Relaxed structures from a DFT study of NO adsorbed on amorphous SiO2 with 4.1 OH per nm²

They can include metastable forms and reference structures, such as a clean host or a free molecule. Learned potentials proposed many of the starting structures, and made any amorphous part.

A slab (H12NO61Si29, net moment 1 μB), relaxed in r2SCAN+rVV10 with the first 34 atoms held:
103
Lattice="12.0481 0 0 -0.1842 12.0409 0 0 0 28" pbc="T T F"
H 6.495 8.504 5
H 1.397 2.37 5.221
H 5.891 4.253 5.189
H 11.44 11.547 5.236
O 0.269 11.591 5.618
O 0.771 2.226 5.933
O 8.161 3.645 6.092
H 10.633 4.226 6.212
Si 6.606 3.958 6.436
Si 6.571 8.685 6.449
Si 0.771 0.764 6.654
O 7.192 10.182 6.744
H 2.94 4.14 6.884
Si 9.444 3.98 7.027
O 5.941 2.668 7.147
O 7.549 7.546 7.092
O 5.076 8.57 7.086
O 2.237 0.405 7.21
O 6.488 5.182 7.481
O 9.145 0.083 7.704
O 11.695 0.874 7.784
O 9.067 5.368 7.81
O 3.884 10.753 7.875
O 9.703 2.679 7.951
Si 7.654 6.183 7.968
Si 7.948 10.878 8
Si 3.326 0.06 8.346
Si 10.2 1.178 8.301
Si 4.285 9.267 8.312
O 8.806 9.659 8.647
O 2.967 8.441 8.835
O 6.863 11.426 9.101
O 5.329 9.28 9.562
O 2.308 11.819 9.685
Si 3.019 4.296 8.329
O 3.022 5.893 8.452
O 4.472 1.164 8.66
Si 5.367 2.514 8.669
O 4.386 3.746 8.989
O 1.808 3.601 9.156
O 7.321 6.419 9.536
Si 2.855 7.018 9.568
O 6.531 2.622 9.808
O 10.353 1.096 9.902
Si 9.195 9.472 10.215
O 1.41 6.777 10.269
O 11.73 3.279 10.549
O 10.68 9.997 10.501
O 4.136 7.027 10.575
Si 1.299 3.311 10.668
O 9 7.959 10.714
Si 7.106 11.491 10.705
O 9.044 3.18 10.78
Si 10.454 2.365 10.914
Si 4.96 8.401 10.911
O 7.967 0.861 11.034
Si 7.609 2.434 11.01
Si 7.655 7.081 10.966
Si 2.01 0.279 11.141
O 8.177 10.36 11.104
O 1.947 1.913 11.21
O 0.333 11.782 11.374
O 6.407 7.998 11.49
O 1.69 4.569 11.651
Si 1.177 6.12 11.737
O 5.862 11.326 11.725
O 3.964 9.257 11.846
Si 11.425 10.572 11.812
O 7.939 6.048 12.169
O 11.711 6.143 12.334
O 2.761 11.621 12.27
O 10.734 1.83 12.406
O 0.225 9.312 12.364
O 7.127 2.757 12.52
O 1.963 7.171 12.709
O 10.365 11.222 12.881
Si 3.367 10.273 12.956
Si 1.169 8.448 13.367
Si 5.949 11.278 13.377
Si 10.298 0.7 13.467
H 8.003 10.394 13.46
Si 8.239 6.454 13.729
O 8.743 0.938 13.807
Si 11.192 6.593 13.829
O 9.703 7.185 13.752
Si 7.379 1.853 13.875
O 2.279 9.494 13.882
O 7.132 10.262 13.853
O 4.57 10.674 13.937
O 6.223 0.728 13.951
H 7.021 8.326 14.137
O 1.839 2.597 14.251
O 7.109 7.39 14.37
O 0.148 7.746 14.418
O 8.358 5.102 14.625
O 11.252 0.952 14.755
H 11.815 4.634 14.825
O 11.11 5.298 14.811
H 9.271 4.925 14.911
N 1.146 3.128 14.988
H 7.55 3.699 15.07
O 7.309 2.758 15.183
H 11.085 0.466 15.564

A slab (H12NO61Si29, net moment 1 μB), relaxed in r2SCAN+rVV10 with the first 34 atoms held:
103
Lattice="12.0481 0 0 -0.1842 12.0409 0 0 0 28" pbc="T T F"
H 6.495 8.504 5
H 1.397 2.37 5.221
H 5.891 4.253 5.189
H 11.44 11.547 5.236
O 0.269 11.591 5.618
O 0.771 2.226 5.933
O 8.161 3.645 6.092
H 10.633 4.226 6.212
Si 6.606 3.958 6.436
Si 6.571 8.685 6.449
Si 0.771 0.764 6.654
O 7.192 10.182 6.744
H 2.94 4.14 6.884
Si 9.444 3.98 7.027
O 5.941 2.668 7.147
O 7.549 7.546 7.092
O 5.076 8.57 7.086
O 2.237 0.405 7.21
O 6.488 5.182 7.481
O 9.145 0.083 7.704
O 11.695 0.874 7.784
O 9.067 5.368 7.81
O 3.884 10.753 7.875
O 9.703 2.679 7.951
Si 7.654 6.183 7.968
Si 7.948 10.878 8
Si 3.326 0.06 8.346
Si 10.2 1.178 8.301
Si 4.285 9.267 8.312
O 8.806 9.659 8.647
O 2.967 8.441 8.835
O 6.863 11.426 9.101
O 5.329 9.28 9.562
O 2.308 11.819 9.685
Si 3.016 4.299 8.329
O 3.024 5.896 8.453
O 4.473 1.163 8.66
Si 5.366 2.514 8.669
O 4.381 3.744 8.988
O 1.801 3.614 9.158
O 7.323 6.422 9.536
Si 2.857 7.019 9.569
O 6.529 2.626 9.809
O 10.354 1.097 9.902
Si 9.198 9.475 10.214
O 1.414 6.776 10.275
O 10.684 10.001 10.494
O 11.732 3.277 10.559
O 4.138 7.029 10.577
Si 1.3 3.314 10.671
O 9.003 7.962 10.715
Si 7.108 11.493 10.704
O 9.044 3.182 10.777
Si 10.452 2.364 10.917
Si 4.962 8.402 10.911
O 7.968 0.864 11.029
Si 7.61 2.436 11.009
Si 7.657 7.085 10.965
Si 2.015 0.285 11.141
O 8.181 10.364 11.104
O 1.964 1.918 11.199
O 0.336 11.792 11.375
O 6.409 8.001 11.49
O 1.693 4.569 11.659
Si 1.181 6.121 11.744
O 5.866 11.327 11.726
O 3.966 9.258 11.847
Si 11.433 10.575 11.805
O 7.94 6.05 12.168
O 11.716 6.146 12.344
O 0.239 9.314 12.347
O 2.768 11.625 12.267
O 10.72 1.826 12.409
O 7.131 2.755 12.521
O 1.968 7.172 12.716
O 10.373 11.212 12.881
Si 3.371 10.279 12.955
Si 1.176 8.456 13.361
Si 5.952 11.279 13.379
Si 10.296 0.689 13.466
H 8.004 10.391 13.455
Si 8.239 6.457 13.727
O 9.701 7.191 13.748
O 8.738 0.92 13.799
Si 11.194 6.612 13.833
Si 7.384 1.848 13.873
O 2.281 9.502 13.881
O 7.135 10.262 13.853
O 4.574 10.674 13.938
O 6.221 0.73 13.953
H 7.02 8.327 14.136
N 1.423 2.517 14.17
O 7.108 7.39 14.369
O 0.147 7.768 14.415
O 8.361 5.104 14.623
O 11.239 0.937 14.763
O 11.114 5.329 14.833
H 11.864 4.73 14.921
H 9.271 4.931 14.92
O 1.317 3.339 14.965
H 7.559 3.695 15.065
O 7.327 2.753 15.182
H 11.16 0.345 15.513

A slab (H12NO61Si29, net moment 1 μB), relaxed in r2SCAN+rVV10 with the first 34 atoms held:
103
Lattice="12.0481 0 0 -0.1842 12.0409 0 0 0 28" pbc="T T F"
H 6.495 8.504 5
H 1.397 2.37 5.221
H 5.891 4.253 5.189
H 11.44 11.547 5.236
O 0.269 11.591 5.618
O 0.771 2.226 5.933
O 8.161 3.645 6.092
H 10.633 4.226 6.212
Si 6.606 3.958 6.436
Si 6.571 8.685 6.449
Si 0.771 0.764 6.654
O 7.192 10.182 6.744
H 2.94 4.14 6.884
Si 9.444 3.98 7.027
O 5.941 2.668 7.147
O 7.549 7.546 7.092
O 5.076 8.57 7.086
O 2.237 0.405 7.21
O 6.488 5.182 7.481
O 9.145 0.083 7.704
O 11.695 0.874 7.784
O 9.067 5.368 7.81
O 3.884 10.753 7.875
O 9.703 2.679 7.951
Si 7.654 6.183 7.968
Si 7.948 10.878 8
Si 3.326 0.06 8.346
Si 10.2 1.178 8.301
Si 4.285 9.267 8.312
O 8.806 9.659 8.647
O 2.967 8.441 8.835
O 6.863 11.426 9.101
O 5.329 9.28 9.562
O 2.308 11.819 9.685
Si 3.018 4.295 8.329
O 3.011 5.892 8.456
O 4.47 1.165 8.66
Si 5.367 2.515 8.669
O 4.388 3.75 8.98
O 1.812 3.594 9.16
O 7.324 6.416 9.537
Si 2.847 7.019 9.567
O 6.532 2.617 9.807
O 10.354 1.095 9.902
Si 9.195 9.471 10.216
O 1.403 6.782 10.274
O 11.732 3.278 10.549
O 10.681 9.992 10.504
O 4.128 7.029 10.576
Si 1.301 3.309 10.672
O 8.997 7.959 10.715
Si 7.107 11.493 10.704
O 9.045 3.182 10.773
Si 10.454 2.365 10.912
Si 4.96 8.4 10.91
O 7.969 0.862 11.036
Si 7.612 2.435 11.007
Si 7.655 7.077 10.969
Si 2.011 0.279 11.143
O 8.178 10.361 11.104
O 1.947 1.912 11.221
O 0.336 11.777 11.374
O 6.402 7.988 11.491
O 1.688 4.571 11.652
Si 1.176 6.12 11.741
O 5.863 11.326 11.724
O 3.966 9.255 11.848
Si 11.428 10.569 11.815
N 5.039 4.636 12.026
O 7.951 6.056 12.18
O 11.713 6.143 12.348
O 2.766 11.62 12.269
O 10.726 1.831 12.404
O 0.228 9.308 12.368
O 7.141 2.755 12.523
O 1.967 7.169 12.712
O 10.37 11.219 12.886
Si 3.373 10.275 12.957
O 4.917 5.104 13.065
Si 1.177 8.449 13.369
Si 5.954 11.279 13.376
Si 10.311 0.699 13.472
H 8.015 10.411 13.47
Si 8.237 6.472 13.739
O 8.754 0.933 13.816
Si 11.198 6.603 13.84
O 9.709 7.188 13.77
Si 7.392 1.848 13.878
O 2.285 9.495 13.884
O 7.14 10.266 13.851
O 4.577 10.674 13.937
O 6.231 0.729 13.95
H 7.037 8.359 14.134
O 7.117 7.422 14.37
O 0.16 7.748 14.427
O 8.336 5.121 14.643
O 11.27 0.956 14.75
O 11.111 5.311 14.834
H 11.842 4.696 14.914
H 9.241 4.935 14.943
H 7.538 3.704 15.066
O 7.314 2.76 15.182
H 11.189 0.39 15.519

A slab (H12NO61Si29, net moment 1 μB), relaxed in r2SCAN+rVV10 with the first 34 atoms held:
103
Lattice="12.0481 0 0 -0.1842 12.0409 0 0 0 28" pbc="T T F"
H 6.5 8.5 5
H 1.4 2.37 5.22
H 5.89 4.25 5.19
H 11.44 11.55 5.24
O 0.27 11.59 5.62
O 0.77 2.23 5.93
O 8.16 3.64 6.09
H 10.63 4.23 6.21
Si 6.61 3.96 6.44
Si 6.57 8.68 6.45
Si 0.77 0.76 6.65
O 7.19 10.18 6.74
H 2.94 4.14 6.88
Si 9.44 3.98 7.03
O 7.55 7.55 7.09
O 5.08 8.57 7.09
O 2.24 0.4 7.21
O 5.94 2.67 7.15
O 6.49 5.18 7.48
O 9.14 0.08 7.7
O 11.7 0.87 7.78
O 9.07 5.37 7.81
O 3.88 10.75 7.88
O 9.7 2.68 7.95
Si 7.65 6.18 7.97
Si 7.95 10.88 8
Si 10.2 1.18 8.3
Si 4.28 9.27 8.31
Si 3.33 0.06 8.35
O 8.81 9.66 8.65
O 2.97 8.44 8.84
O 6.86 11.43 9.1
O 5.33 9.28 9.56
O 2.31 11.82 9.68
Si 3.017 4.295 8.326
O 3.021 5.892 8.453
O 4.477 1.161 8.664
Si 5.368 2.515 8.672
O 4.383 3.745 8.988
O 1.807 3.6 9.155
O 7.317 6.417 9.536
Si 2.857 7.016 9.569
O 6.53 2.627 9.814
O 10.354 1.096 9.9
Si 9.197 9.472 10.217
O 1.411 6.776 10.271
O 11.729 3.279 10.548
O 10.683 9.992 10.503
O 4.138 7.025 10.577
Si 1.298 3.31 10.667
O 8.999 7.958 10.715
Si 7.106 11.491 10.703
O 9.044 3.18 10.777
Si 10.454 2.363 10.914
Si 4.961 8.401 10.908
O 7.967 0.862 11.032
Si 7.611 2.434 11.013
Si 7.654 7.081 10.966
Si 2.013 0.28 11.138
O 8.179 10.362 11.104
O 1.947 1.913 11.212
O 0.339 11.775 11.371
O 6.407 7.997 11.491
O 1.69 4.567 11.651
Si 1.181 6.119 11.74
O 5.865 11.324 11.726
O 3.967 9.254 11.848
Si 11.434 10.565 11.812
O 7.939 6.045 12.166
O 11.717 6.141 12.345
O 2.772 11.625 12.261
O 10.731 1.825 12.402
O 0.234 9.302 12.358
O 7.138 2.754 12.527
O 1.969 7.17 12.71
O 10.378 11.213 12.886
Si 3.372 10.279 12.953
Si 1.18 8.448 13.369
Si 5.954 11.274 13.379
Si 10.312 0.693 13.47
H 8.008 10.393 13.475
Si 8.239 6.45 13.725
O 8.754 0.924 13.805
Si 11.198 6.606 13.834
O 9.704 7.178 13.752
Si 7.394 1.843 13.878
O 2.279 9.508 13.878
O 7.132 10.252 13.854
O 4.573 10.677 13.937
O 6.235 0.723 13.954
H 7.018 8.321 14.133
O 7.11 7.385 14.367
O 0.15 7.757 14.421
O 8.355 5.098 14.623
O 11.267 0.951 14.752
O 11.113 5.32 14.836
H 9.261 4.919 14.924
H 11.87 4.746 14.972
H 7.553 3.689 15.072
O 7.329 2.745 15.189
H 11.183 0.384 15.519
O 4.277 7.707 15.483
N 3.303 7.119 15.614
